Relaxed structures: AuMg on amorphous HfO2

The learned potential PET-MAD made the oxide and the electrode by melting and quenching. DFT then relaxed the atoms toward forces of 0.1 eV/Å.

A periodic stack of oxide and electrode (Au30Hf42Mg30O84), relaxed in r2SCAN:
186
Lattice="10.5 0 0 0 10.5 0 0 0 25.8344" pbc="T T T"
O 9.016 2.944 0.183
Hf 4.083 5.624 0.249
Hf 5.604 10.491 0.347
O 1.401 2.078 0.893
O 7.136 9.043 0.921
Hf 7.049 6.921 1.005
O 0.398 7.712 1.093
O 0.727 4.522 1.548
O 9.22 0.636 1.597
O 3.512 4.188 1.671
O 5.585 5.702 1.662
O 3.139 6.769 1.836
O 2.036 9.921 1.78
O 4.777 9.348 1.863
Hf 0.078 9.55 1.972
O 6.22 0.975 2.123
O 8.86 6.46 2.161
Hf 0.354 6.224 2.445
Hf 2.041 3.174 2.508
Hf 3.235 8.643 2.871
O 6.726 7.501 2.975
Hf 6.819 9.508 2.999
Hf 9.123 1.721 3.326
Hf 4.239 5.409 3.292
O 8.939 8.913 3.261
O 3.002 1.667 3.517
O 5.425 3.652 3.523
O 1.239 7.795 3.531
Hf 5.024 1.649 3.575
O 0.396 2.812 3.737
O 0.097 0.189 3.776
O 8.136 3.352 3.983
O 2.448 4.665 4.029
Hf 8.421 7.056 4.13
O 9.982 5.621 4.234
O 4.275 7.339 4.218
O 7.837 0.496 4.263
O 5.289 10.235 4.297
O 2.557 9.674 4.697
Hf 1.573 1.013 5.073
O 7.108 5.927 5.189
O 7.211 8.642 5.201
Hf 6.495 3.915 5.273
Hf 9.831 3.89 5.267
Hf 9.241 9.864 5.346
O 5.831 1.96 5.44
O 4.678 5.108 5.429
O 9.837 7.94 5.525
Hf 1.375 8.186 5.529
O 9.833 1.711 5.6
Hf 5.537 7.162 5.835
Hf 6.213 10.463 6.148
O 2.523 2.407 6.161
Hf 2.699 4.718 6.271
O 2.314 6.671 6.289
O 0.65 10.039 6.362
O 8.213 3.742 6.572
O 0.671 4.42 6.58
O 5.217 8.901 6.868
O 8.125 10.418 6.976
Mg 8.668 1.862 7.256
Mg 3.337 2.078 7.995
Mg 7.43 4.385 8.329
Au 5.228 5.831 8.299
Mg 0.819 10.204 8.413
Mg 0.466 4.022 8.489
Au 5.995 1.602 8.616
Mg 5.184 8.424 8.818
Mg 8.173 10.143 9.136
Au 2.953 4.557 9.17
Au 3.243 10.22 9.402
Au 9.901 1.875 9.521
Mg 2.266 7.331 9.561
Au 10.175 8.174 9.716
Au 5.657 3.768 10.359
Au 8.888 4.283 10.45
Au 5.736 10.283 10.824
Mg 1.74 1.527 10.882
Mg 0.939 4.586 11.28
Mg 6.822 6.067 11.275
Mg 7.555 1.874 11.399
Au 7.811 8.602 11.352
Au 9.838 0.119 11.599
Mg 3.81 5.079 11.818
Mg 3.504 9.251 11.936
Au 9.648 6.548 11.973
Mg 4.622 1.939 12.174
Au 1.894 6.999 12.408
Au 2.252 3.081 13.104
Au 8.175 4.016 13.202
Au 1.529 0.049 13.313
Mg 10.099 2.071 13.437
Au 4.627 7.163 13.361
Mg 6.393 9.745 13.447
Mg 9.909 8.756 13.627
Au 7.417 7.177 13.845
Mg 0.033 5.477 14.289
Au 4.078 0.334 14.387
Au 6.319 2.199 14.425
Mg 5.777 5.016 14.513
Mg 2.61 8.171 14.922
Au 8.452 0.402 15.142
Au 2.888 5.283 15.054
Mg 3.687 2.751 15.685
Au 0.818 3.23 15.667
Mg 8.582 3.058 15.907
Mg 0.513 0.012 16.133
Au 8.288 5.695 16.124
Au 0.151 7.684 16.097
Au 5.44 7.941 16.133
Mg 8.082 8.499 16.276
Mg 5.882 0.505 16.627
Au 5.953 3.865 16.906
Au 3.292 9.865 16.921
Mg 0.237 5.323 17.4
Mg 3.605 5.453 17.628
Au 2.063 1.645 17.683
Mg 6.703 6.013 18.248
Au 1.943 7.653 18.288
O 5.851 1.168 18.615
Mg 4.548 8.17 18.659
Hf 4.619 2.678 19.069
O 8.695 10.327 19.129
O 0.323 4.84 19.335
O 3.295 4.477 19.452
O 5.301 6.493 19.694
O 7.911 6.48 19.746
O 6.027 8.91 19.671
Hf 1.558 3.267 19.8
Hf 10.48 0.023 19.935
Hf 6.948 0.131 19.957
O 0.015 2.012 20.273
O 3.266 2.011 20.443
O 5.652 3.797 20.551
Hf 9.61 5.859 20.574
O 1.92 10.045 20.562
O 10.253 8.393 20.712
Hf 6.697 7.553 21.012
Hf 4.287 5.395 21.051
Hf 1.748 8.114 21.243
O 7.638 1.543 21.291
O 8.945 4.068 21.271
O 5.364 0.412 21.539
O 2.592 6.282 21.621
Hf 3.409 0.394 21.688
Hf 7.122 3.376 21.809
O 7.482 9.385 21.756
O 1.346 3.464 21.867
O 10.061 0.264 21.966
O 8.345 6.98 22.231
O 3.48 8.876 22.18
Hf 10.119 2.338 22.327
O 0.19 6.106 22.258
O 5.307 6.886 22.336
O 3.791 4.26 22.728
Hf 9.388 8.857 22.669
Hf 6.85 0.517 23.123
Hf 1.776 5.052 23.142
O 0.943 8.596 23.07
O 5.872 2.433 23.29
O 7.383 4.648 23.347
O 2.922 1.192 23.462
O 8.367 2.196 23.531
O 10.212 4.022 23.684
Hf 9.107 5.85 23.84
Hf 4.338 8.067 23.87
O 8.459 10.103 24.017
Hf 4.057 2.834 24.161
O 5.527 9.752 24.203
O 0.397 1.672 24.399
O 9.502 7.739 24.43
O 2.925 6.602 24.464
O 2.407 3.874 24.842
O 0.566 5.797 24.921
Hf 7.244 3.505 24.993
Hf 1.044 7.842 24.991
O 2.796 9.131 25.006
Hf 2.077 0.521 25.414
Hf 9.169 0.916 25.361
O 6.989 1.28 25.364
O 5.257 4.004 25.356
O 5.401 7.093 25.379
Hf 0.436 3.599 25.57
O 7.96 5.469 25.585
O 0.244 9.951 25.706
O 4.008 1.251 25.786

A periodic stack of oxide and electrode (Au30Hf42Mg30O84), relaxed in r2SCAN:
186
Lattice="10.5 0 0 0 10.5 0 0 0 25.941" pbc="T T T"
O 0.657 1.024 0.044
Hf 7.31 0.339 0.199
O 9.065 8.107 0.235
O 6.44 9.018 0.213
Hf 5.2 3.252 0.254
O 4.404 1.27 0.389
O 6.995 2.244 0.768
O 0.808 5.904 0.885
Hf 2.364 7.415 0.9
O 3.661 9.066 1.109
O 8.95 0.129 1.312
O 3.828 3.299 1.681
O 6.751 6.954 1.817
Hf 0.03 1.424 1.893
O 9.566 3.309 1.855
O 2.194 0.668 2.046
O 5.982 4.307 1.979
O 3.914 6.62 2.04
Hf 5.333 8.429 1.966
Hf 9.668 8.671 2.113
O 1.211 8.414 2.193
O 5.913 10.42 2.216
Hf 4.12 1.382 2.506
Hf 10.482 5.023 2.62
O 9.319 6.675 2.569
Hf 7.462 3.15 2.712
O 1.964 4.666 2.922
Hf 4.11 4.861 3.06
O 8.106 8.818 3.343
O 10.432 10.37 3.256
O 8.431 1.514 3.645
O 5.946 1.967 3.61
O 0.693 2.292 3.741
O 8.285 4.679 3.84
Hf 7.527 6.715 3.769
Hf 1.818 9.682 3.798
O 3.529 2.759 4.044
Hf 7.013 10.498 3.976
O 5.762 8.517 4.073
O 3.695 0.146 4.195
O 5.724 5.708 4.323
O 0.56 8.024 4.535
O 3.056 8.227 4.54
O 0.397 5.27 4.741
Hf 1.777 3.613 4.858
Hf 9.919 1.247 5.031
O 3.276 5.137 5.055
O 8.724 6.981 5.391
Hf 1.962 6.802 5.521
O 0.917 10.447 5.635
O 5.979 0.184 5.692
Hf 4.337 1.69 5.656
O 8.629 10.213 5.656
Hf 4.575 8.958 5.768
O 9.801 2.988 5.907
Hf 9.143 4.913 6.053
Hf 9.871 8.561 6.079
O 5.182 3.299 6.274
Hf 5.233 5.243 6.296
O 2.442 2.381 6.4
O 3.971 7.131 6.576
O 7.224 5.104 6.727
O 3.766 0.031 6.931
O 1.266 7.938 6.962
Mg 1.876 0.549 7.34
Mg 7.288 10.227 7.252
Mg 2.066 3.779 7.965
Au 10.279 5.269 8.443
Au 8.702 8.104 8.509
Mg 3.65 7.275 8.608
Mg 7.47 5.579 8.732
Au 6.034 8.253 8.727
Mg 0.732 7.794 8.83
Au 4.438 4.752 9.046
Mg 4.556 10.495 8.993
Mg 9.909 10.468 9.338
Au 7.285 1.01 9.538
Au 1.415 1.94 9.745
Mg 9.372 3.06 9.836
Au 2.057 9.771 10.084
Mg 5.768 3.021 10.691
Mg 2.417 4.36 10.939
Au 2.185 7.08 10.903
Mg 9.977 6.136 11.002
Mg 5.506 6.424 10.965
Mg 7.434 9.068 11.108
Au 7.688 4.733 11.436
Au 3.706 1.357 11.489
Au 9.102 0.876 11.745
Mg 4.086 9.105 11.876
Au 6.289 0.925 12.344
Mg 0.337 9.051 12.29
Mg 1.056 1.851 12.524
Au 8.744 7.482 12.952
Au 3.904 6.281 13.098
Au 0.942 6.151 13.295
Au 6.032 7.995 13.366
Au 2.657 3.772 13.508
Au 2.405 10.251 13.674
Mg 8.094 2.494 13.829
Mg 6.394 5.222 13.865
Mg 4.504 1.77 14.216
Mg 7.701 9.905 14.213
Au 8.991 4.996 14.281
Au 10.173 0.429 14.412
Au 0.309 3.064 15.104
Au 2.443 7.888 15.193
Mg 10.266 7.503 15.36
Au 4.593 9.761 15.449
Au 4.549 4.236 15.557
Mg 4.873 6.949 15.844
Mg 1.971 5.265 15.861
Au 6.699 1.341 16.114
Au 7.577 7.095 16.117
Mg 1.651 10.461 16.321
Au 9.381 9.589 16.693
Au 2.514 2.499 16.894
Au 7.048 4.094 16.907
Mg 9.268 1.98 16.971
Au 9.787 5.184 16.984
Mg 6.66 9.376 17.17
Mg 4.653 3.938 18.142
Mg 9.187 7.545 18.479
Mg 1.123 4.602 18.814
Hf 6.887 1.638 19.001
O 8.918 2.031 18.995
O 6.51 10.093 18.983
O 4.858 2.244 19.291
Hf 8.222 4.722 19.325
Hf 2.869 1.484 19.631
O 1.479 2.915 19.687
O 4.712 4.811 19.934
O 7.757 6.547 19.944
O 4.812 7.679 20.086
O 0.905 0.473 20.156
O 1.926 5.824 20.177
O 10.158 7.762 20.188
O 3.542 10.238 20.235
O 7.106 3.398 20.301
O 9.995 4.468 20.325
Hf 10.317 2.192 20.517
Hf 5.308 9.557 20.456
Hf 3.74 6.262 20.893
O 6.28 1.021 21.162
Hf 5.197 3.244 21.198
Hf 0.146 9.439 21.251
Hf 0.362 6.166 21.444
O 3.426 2.279 21.534
O 9.2 0.823 21.707
O 1.583 8.011 21.753
Hf 7.57 7.208 21.865
O 6.184 8.818 22.173
O 0.749 2.44 22.329
O 3.968 4.625 22.331
O 8.978 8.682 22.256
O 8.918 5.722 22.393
O 6.334 5.805 22.712
Hf 7.493 1.247 22.788
O 3.941 7.233 22.834
O 6.384 3.016 22.93
O 1.377 5.116 22.885
Hf 2.455 3.241 23.144
O 0.583 9.924 23.282
O 8.788 2.709 23.64
Hf 7.784 4.468 23.601
Hf 2.222 8.15 23.669
O 0.257 7.218 23.85
Hf 0.079 1.549 24.038
Hf 4.606 5.64 24.041
O 7.62 7.829 24.093
Hf 5.575 8.89 24.12
O 6.353 0.305 24.229
O 2.333 1.466 24.184
Hf 9.52 8.791 24.246
O 3.681 9.536 24.247
O 8.824 0.262 24.553
O 0.749 3.463 24.733
O 3.857 3.875 24.773
Hf 0.49 5.402 24.87
O 2.621 6.485 24.965
O 8.885 5.412 25.134
O 6.359 4.811 25.153
O 5.361 7.129 25.205
O 1.546 8.887 25.534
Hf 2.638 0.22 25.757
Hf 7.385 6.78 25.839

A periodic stack of oxide and electrode (Au30Hf42Mg30O84), relaxed in r2SCAN:
186
Lattice="10.5 0 0 0 10.5 0 0 0 25.572" pbc="T T T"
Hf 2.897 10.206 0.152
O 1.428 1.111 0.394
Hf 1.35 4.604 0.393
O 7.97 3.163 0.539
Hf 6.29 9.602 0.801
O 10.074 6.009 0.916
O 4.954 2.792 1.027
O 0.037 3.277 1.179
O 7.511 5.684 1.162
O 2.195 6.249 1.296
O 7.749 8.157 1.516
O 4.392 0.291 1.603
Hf 6.814 1.967 1.649
O 4.811 6.228 1.562
O 10.15 9.634 1.716
Hf 0.106 1.243 1.92
Hf 1.047 8.006 1.91
O 2.669 3.906 1.96
Hf 8.96 4.43 1.98
O 2.239 9.607 2.004
O 7.548 0.116 2.066
O 5.41 8.594 2.403
Hf 6.518 6.791 2.594
Hf 3.794 2.353 2.755
O 8.672 2.48 2.929
O 1.718 1.613 2.961
Hf 3.405 5.558 2.979
O 2.716 7.573 3.312
Hf 3.785 9.435 3.337
Hf 8.742 9.402 3.285
O 5.838 1.877 3.44
O 7.402 5.017 3.54
O 10.097 5.046 3.507
O 10.465 7.882 3.657
O 4.539 3.992 3.755
O 10.107 0.459 3.917
O 7.82 7.697 4.059
O 3.771 0.785 4.226
O 5.171 6.377 4.279
O 2.122 5.527 4.578
O 7.667 0.184 4.714
Hf 8.87 6.066 4.84
O 2.079 9.456 4.756
Hf 1.564 0.889 4.918
Hf 8.769 1.962 4.955
O 2.44 2.842 5.098
Hf 6.076 4.422 5.068
Hf 1.571 7.474 5.125
O 5.159 9.256 5.109
Hf 5.708 0.794 5.203
Hf 0.7 4.223 5.364
O 9.072 4.052 5.55
O 0.125 2.178 5.689
O 6.861 2.622 5.767
O 0.041 6.307 5.924
Hf 5.22 7.475 6.029
O 7.136 5.944 6.097
O 3.253 7.431 6.314
O 4.732 4.601 6.616
O 4.535 1.552 6.715
Hf 3.323 3.221 6.881
O 1.425 4.018 7.185
Au 1.2 10.359 7.642
Au 8.947 0.39 7.81
Mg 7.354 2.539 7.883
Mg 0.347 2.51 7.998
Mg 7.733 5.94 8.117
Mg 3.65 0.566 8.242
Mg 2.894 7.958 8.238
Mg 4.721 5.194 8.738
Au 5.753 7.612 8.698
Mg 6.728 10.033 8.832
Au 10.082 8.518 8.907
Au 9.106 3.912 9.574
Au 2.139 5.659 9.554
Au 3.234 2.984 9.673
Au 6.375 3.694 10.214
Au 4.208 9.383 10.263
Mg 8.951 1.145 10.611
Mg 8.034 7.917 10.56
Au 10.26 6.327 10.844
Mg 5.06 1.429 11.021
Mg 2.064 0.467 11.153
Mg 2.014 7.936 11.152
Au 6.824 10.017 11.503
Au 10.311 9.345 11.706
Mg 0.465 3.799 11.751
Mg 8.017 5.319 11.886
Mg 3.175 5.276 11.961
Au 2.926 2.684 12.46
Au 5.558 6.326 12.452
Au 8.499 2.924 12.768
Mg 5.688 3.622 12.881
Mg 4.867 8.951 13.067
Au 0.319 1.338 13.165
Au 7.685 7.808 13.321
Mg 8.323 0.107 13.599
Mg 0.052 6.585 13.613
Au 2.831 7.313 13.716
Au 5.091 1.042 13.781
Mg 1.06 9.527 14.175
Au 1.868 4.544 14.383
Mg 2.667 1.716 14.911
Mg 6.99 5.56 14.931
Mg 10.036 3.192 15.079
Au 7.155 2.624 15.187
Au 4.583 3.753 15.366
Au 9.274 8.384 15.417
Au 3.681 9.443 15.555
Mg 6.271 0.124 16.081
Mg 3.407 6.088 16.131
Au 9.01 0.659 16.166
Au 1.36 7.848 16.229
Au 8.677 5.042 17.013
Au 1.091 1.494 17.089
Au 0.948 4.921 17.101
Au 4.087 0.925 17.468
Mg 6.045 3.261 17.669
Mg 3.034 3.453 17.73
Mg 10.191 9.424 17.882
Mg 9.331 2.568 18.123
Mg 2.703 8.56 18.41
O 4.68 4.335 18.845
O 7.576 3.023 19.096
O 6.751 6.658 19.265
O 1.208 9.918 19.385
O 1.624 7.131 19.537
O 4.421 8.432 19.526
O 9.331 8.427 19.571
O 2.306 3.235 19.716
Hf 7.862 4.939 19.8
Hf 1.255 1.414 19.942
Hf 1.329 5.164 19.862
Hf 4.795 6.365 19.917
Hf 5.015 10.412 19.905
O 9.717 1.65 20.018
O 6.999 10.093 19.987
O 9.841 4.982 20.223
Hf 7.589 8.147 20.412
O 3.311 0.99 20.61
Hf 4.278 3.244 20.578
O 5.749 1.833 20.65
Hf 0.572 8.421 20.673
Hf 7.808 1.766 20.81
O 5.885 4.699 20.948
O 3.249 5.418 20.939
O 8.083 6.228 21.486
O 5.599 7.104 21.686
O 8.105 3.62 21.785
O 1.081 4.268 21.838
O 2.176 8.912 21.87
O 0.361 6.852 22.039
O 1.306 1.399 22.107
O 4.828 9.853 22.072
O 7.477 8.78 22.318
O 10.161 9.376 22.302
Hf 9.796 5.031 22.439
Hf 2.983 0.146 22.456
O 3.895 3.466 22.591
O 7.897 0.985 22.688
Hf 6.595 5.364 22.781
Hf 2.549 5.023 22.964
Hf 5.694 8.434 23.216
O 3.044 6.99 23.461
Hf 1.184 8.039 23.599
Hf 8.785 9.751 23.611
O 9.807 3.219 23.727
O 6.222 3.552 23.888
O 8.338 5.648 23.926
Hf 0.718 1.731 24.039
O 1.665 10.121 23.993
O 3.748 1.073 24.246
Hf 7.981 2.418 24.205
O 0.904 5.632 24.172
O 5.654 6.551 24.193
O 2.003 3.225 24.495
Hf 4.375 2.98 24.626
O 9.874 8.229 24.637
O 9.458 0.867 24.747
O 7.237 8.768 24.724
O 3.575 4.895 24.924
O 4.624 8.891 25.092
O 6.655 0.978 25.392
Hf 3.838 6.846 25.41
Hf 8.53 6.934 25.496
O 2.112 8.233 25.526

A periodic stack of oxide and electrode (Au30Hf42Mg30O84), relaxed in r2SCAN:
186
Lattice="10.5 0 0 0 10.5 0 0 0 25.6775" pbc="T T T"
O 8.75 8.672 0.022
O 4.511 0.759 0.119
Hf 5.409 4.732 0.166
Hf 2.908 2.15 0.364
Hf 3.27 7.376 0.379
Hf 7.171 7.41 0.553
O 0.986 1.551 0.689
O 6.965 0.06 0.981
O 5.269 8.107 1.026
O 8.873 3.184 1.057
O 9.098 6.405 1.101
O 1.543 6.606 1.218
O 2.987 9.118 1.45
O 4.023 5.822 1.539
O 0.39 9.644 1.494
O 6.72 5.659 1.649
Hf 7.092 2.154 1.659
Hf 4.916 10.058 1.704
O 2.605 3.437 1.944
O 5.365 3.47 1.89
Hf 8.905 9.749 1.89
Hf 8.794 4.851 2.316
O 3.236 1.017 2.358
O 7.643 8.255 2.453
Hf 2.236 5.314 2.699
O 8.516 0.894 2.908
O 0.184 4.359 2.938
Hf 1.773 10.243 2.863
O 5.728 1.226 3.007
O 7.654 3.336 3.182
Hf 5.331 5.446 3.248
Hf 4.063 2.767 3.424
O 4.847 9.425 3.627
O 9.73 9.13 3.811
O 0.746 1.144 3.947
O 8.068 5.606 4.067
O 3.513 6.252 4.077
O 1.109 6.569 4.347
Hf 0.571 3.108 4.421
Hf 7.752 7.704 4.376
O 5.867 7.089 4.539
O 2.195 9.067 4.471
O 2.504 3.858 4.569
O 5.507 3.958 4.609
Hf 5.65 0.312 4.946
Hf 8.995 0.507 4.896
Hf 4.087 8.088 4.949
O 7.419 9.617 5.038
O 4.098 1.586 5.162
O 9.344 2.531 5.205
Hf 7.454 3.542 5.183
Hf 0.423 8.269 5.301
O 7.128 1.583 5.571
Hf 2.256 5.632 5.823
O 9.131 7.31 5.817
O 0.426 4.539 5.965
O 4.762 9.486 6.252
O 10.156 10 6.289
O 3.697 6.943 6.59
O 8.125 4.538 6.827
Mg 3.774 2.292 6.914
O 0.992 7.049 6.938
Hf 9.7 5.747 6.968
Mg 4.685 6.042 8.066
Mg 4.153 9.253 8.096
Mg 9.853 9.983 8.236
Au 2.688 4.291 8.307
Au 5.458 3.429 8.606
Mg 8.062 3.864 8.736
Mg 1.295 7.011 9.04
Mg 6.885 0.885 9.141
Au 8.825 7.528 9.136
Au 4.175 1.08 9.291
Au 0.214 4.388 9.348
Mg 1.624 1.895 9.478
Au 9.362 1.72 9.742
Au 6.492 5.542 10.13
Au 3.793 7.458 10.173
Mg 6.39 8.334 10.364
Au 0.444 9.191 10.561
Mg 3.01 9.989 11.006
Mg 6.18 2.962 11.212
Mg 9.297 5.906 11.193
Mg 3.989 5.091 11.433
Au 5.915 0.238 11.663
Mg 8.664 0.163 11.814
Au 3.481 2.4 11.816
Mg 1.216 3.93 11.88
Au 1.467 6.702 11.911
Au 0.81 1.13 11.969
Au 6.778 6.667 12.64
Mg 4.123 7.765 12.917
Au 9.332 8.13 12.862
Mg 1.189 9.38 13.525
Au 5.218 3.804 13.587
Au 3.893 10.354 13.593
Au 9.972 2.95 13.665
Mg 7.955 4.591 13.817
Mg 6.896 9.062 13.89
Mg 6.91 1.63 13.983
Au 3.078 5.578 14.15
Mg 0.279 5.584 14.245
Mg 2.166 2.075 14.378
Au 9.199 0.341 14.509
Mg 5.682 6.024 15.181
Au 1.704 7.67 15.525
Au 4.872 1.567 15.687
Mg 9.577 8.347 15.774
Mg 4.2 8.976 15.873
Au 6.784 3.637 16.022
Au 0.778 0.171 16.288
Au 3.16 3.676 16.275
Au 8.899 5.708 16.327
Au 6.935 8.081 16.431
Mg 9.307 2.474 16.478
Au 3.677 6.271 17.063
Mg 1.064 5.245 17.353
Au 3.295 0.385 17.589
Mg 6.078 10.412 17.68
Au 1.251 2.538 17.93
Mg 2.035 8.66 18.044
O 8.623 1.595 18.167
Mg 5.71 4.513 18.327
O 0.211 9.01 18.888
Hf 10.237 0.486 19.053
O 7.604 4.469 19.224
O 1.137 5.961 19.345
O 5.605 2.781 19.54
O 5.99 9.85 19.598
Hf 7.677 2.568 19.667
O 3.098 8.242 19.726
O 5.483 5.888 19.848
Hf 3.573 6.274 19.89
Hf 10.3 7.384 20.037
O 3 4.362 20.113
O 8.28 7.778 20.072
O 8.567 0.23 20.277
O 3.221 1.094 20.378
Hf 4.085 9.829 20.396
Hf 0.838 4.136 20.471
Hf 7.409 5.923 20.638
O 9.625 2.902 20.671
O 0.51 0.68 20.949
Hf 4.12 2.842 20.916
O 9.513 5.593 20.851
Hf 7.245 9.267 21.091
O 7.277 2 21.615
O 0.633 7.957 21.631
O 2.146 2.986 21.899
O 6.636 7.361 21.896
Hf 9.291 1.286 22.008
O 3.579 6.678 22.049
O 5.368 9.52 22.064
O 2.813 9.635 22.151
Hf 2.014 1.017 22.336
O 7.473 4.754 22.322
O 0.917 4.946 22.348
O 4.871 3.915 22.5
O 4.106 1.481 22.641
O 8.371 10.034 22.718
Hf 2.094 7.839 22.916
Hf 9.448 5.034 22.958
Hf 6.602 3.017 23.247
Hf 5.372 7.238 23.437
O 0.232 1.04 23.495
O 8.906 2.866 23.505
Hf 2.77 4.51 23.596
O 9.403 6.831 23.642
Hf 4.533 10.466 23.832
O 6.366 1.022 23.929
O 3.782 8.43 24.242
O 1.865 6.262 24.323
O 2.486 0.505 24.416
O 6.338 8.747 24.468
O 4.219 5.903 24.565
O 1.006 8.523 24.602
Hf 7.691 10.2 24.613
O 1.621 3.249 24.658
O 6.611 6.151 24.746
O 10.103 4.773 24.921
O 3.992 3.501 25.018
Hf 10.135 2.764 25.211
Hf 0.672 10.385 25.222
O 6.692 3.271 25.287
Hf 10.473 6.773 25.33
O 9.248 0.696 25.536

A periodic stack of oxide and electrode (Au30Hf42Mg30O84), relaxed in r2SCAN:
186
Lattice="10.5 0 0 0 10.5 0 0 0 25.9752" pbc="T T T"
Hf 1.097 1.269 0.133
Hf 6.021 3.66 0.159
Hf 2.278 4.348 0.454
O 7.785 5.048 0.718
Hf 10.346 8.438 0.69
Hf 7.799 0.949 0.859
O 9.753 1.728 0.936
O 1.333 9.925 0.996
O 5.871 1.812 1.119
O 0.074 4.611 1.142
O 9.073 9.738 1.47
O 1.414 7.537 1.666
O 1.659 2.405 1.804
O 6.749 7.095 1.915
O 4.013 9.241 1.864
O 5.601 4.399 2.034
O 6.733 9.956 2.018
O 2.381 5.235 2.194
O 9.542 7.241 2.196
O 7.85 2.814 2.374
Hf 9.882 3.024 2.612
Hf 7.37 5.254 2.772
Hf 2.227 9.009 2.819
Hf 0.684 5.969 2.947
Hf 8.024 8.483 2.856
O 4.047 1.163 3.017
Hf 5.597 2.642 3.062
O 9.29 4.832 3.39
Hf 5.261 10.082 3.367
O 1.341 0.176 3.62
Hf 2.374 2.126 3.736
O 0.997 3.683 3.961
O 7.872 6.735 4.219
O 1.366 7.699 4.17
O 6.424 1.179 4.258
O 9.442 1.868 4.283
O 4.03 3.247 4.318
O 3.779 9.031 4.368
O 9.053 9.377 4.42
O 6.653 3.957 4.454
O 6.456 8.786 4.46
O 4.747 6.072 5.049
Hf 10.393 0.268 5.052
O 0.387 5.768 5.34
Hf 7.661 2.301 5.494
O 1.471 1.788 5.641
Hf 8.825 5.859 5.687
Hf 4.734 7.887 5.768
Hf 4.851 4.315 5.887
Hf 0.927 3.818 6.122
Hf 7.718 8.976 6.1
O 8.955 3.855 6.159
Hf 1.074 7.663 6.165
O 0.908 9.678 6.434
O 8.446 0.448 6.47
O 2.872 4.097 6.524
O 9.482 7.75 6.53
O 6.156 2.769 6.716
O 2.998 7.691 6.798
O 5.837 9.306 6.851
Mg 1.828 0.654 7.497
Au 6.782 6.397 7.485
Mg 8.537 4.273 8.25
Mg 8.995 0.666 8.478
Mg 2.812 3.577 8.542
Mg 3.073 6.71 8.492
Mg 5.844 2.544 8.645
Au 0.238 2.61 8.601
Au 0.594 5.393 8.589
Mg 9.364 7.5 8.659
Mg 5.555 9.553 8.764
Au 5.083 5.113 9.12
Au 3.799 0.994 9.34
Au 8.044 2.617 10.248
Au 7.889 9.342 10.16
Mg 6.801 6.857 10.293
Au 0.214 9.778 10.302
Au 1.336 7.28 10.464
Mg 1.541 1.601 10.867
Au 8.978 5.219 11.034
Au 3.752 3.445 11.078
Mg 6.061 0.751 11.278
Mg 3.967 6.236 11.442
Mg 1.194 4.747 11.578
Mg 2.834 9.27 11.609
Mg 6.338 4.095 11.752
Mg 9.305 0.87 11.97
Au 5.474 8.556 11.974
Mg 9.632 7.72 12.098
Au 3.651 1.126 12.644
Au 7.195 6.521 13.036
Au 0.499 2.532 13.208
Au 2.091 7.181 13.248
Au 7.858 9.563 13.304
Au 7.078 1.871 13.614
Mg 3.427 3.685 13.8
Mg 8.84 4.348 13.787
Au 0.102 9.113 14.243
Mg 4.698 6.883 14.327
Mg 5.346 10.247 14.261
Au 5.923 4.385 14.468
Au 1.086 4.892 14.465
Mg 2.034 0.511 14.681
Mg 9.174 0.779 15.154
Mg 8.443 7.854 15.316
Mg 1.291 7.315 15.921
Mg 5.947 2.238 16.083
Au 9.523 5.653 16.272
Au 8.442 3.085 16.467
Au 4.049 5.096 16.576
Au 3.806 7.894 16.704
Au 4.385 0.173 16.77
Mg 6.824 5.551 16.866
Au 0.465 1.901 17.061
Au 6.49 8.404 17.077
Au 1.626 9.878 17.149
Au 1.374 4.608 17.315
Mg 3.088 2.534 17.579
Mg 8.995 1.51 18.722
O 6.98 5.48 18.799
Mg 3.035 6.134 19.111
O 3.077 2.161 19.517
O 7.545 0.752 19.813
O 9.091 3.27 19.751
Hf 6.695 7.261 19.781
O 2.119 7.807 19.839
Hf 1.829 0.414 19.895
O 10.325 5.902 19.928
O 3.888 10.239 19.888
Hf 0.452 4.057 20.035
O 4.674 6.925 19.996
O 5.611 2.966 20.137
Hf 0.122 7.825 20.146
O 8.538 8.146 20.108
O 10.351 10.022 20.077
Hf 7.324 4.058 20.184
Hf 5.609 0.688 20.567
O 6.049 9.112 20.61
O 2.457 4.795 20.692
O 0.963 1.972 20.849
Hf 3.815 8.487 20.907
Hf 3.743 3.23 21.007
Hf 8.476 9.999 21.13
O 7.059 5.823 21.287
O 2.122 9.844 21.62
O 4.364 1.573 22.023
O 0.374 4.135 22.074
O 0.104 7.887 22.147
O 7.383 3.456 22.17
O 6.742 0.426 22.308
O 9.293 0.975 22.339
O 4.438 5.287 22.713
O 2.549 7.147 22.669
Hf 0.472 2.108 22.813
O 4.585 8.655 22.785
O 8.189 8.8 22.83
O 2.651 3.165 22.951
Hf 1.882 5.179 22.987
Hf 6.416 5.06 23.083
Hf 1.565 8.979 23.329
Hf 7.733 1.904 23.555
O 6.371 7.146 23.64
Hf 9.283 7.246 23.68
Hf 6.366 9.309 23.672
O 9.467 2.892 23.865
O 1.109 0.54 24.02
Hf 4.193 6.963 24.049
Hf 4.034 2.046 24.133
O 5.818 2.998 24.055
O 8.129 5.479 24.219
O 0.126 5.674 24.173
O 4.998 0.258 24.418
O 0.152 8.455 24.636
O 2.894 8.557 24.842
O 7.58 0.247 24.934
O 2.708 5.632 24.878
O 1.053 3.167 25.167
O 5.5 5.475 25.193
Hf 9.495 4.284 25.326
O 7.802 2.781 25.536
O 8.589 7.716 25.549
O 5.479 8.386 25.487
O 3.069 1.056 25.694
O 3.95 3.38 25.825
Hf 6.88 6.792 25.892
Hf 3.977 9.782 25.911
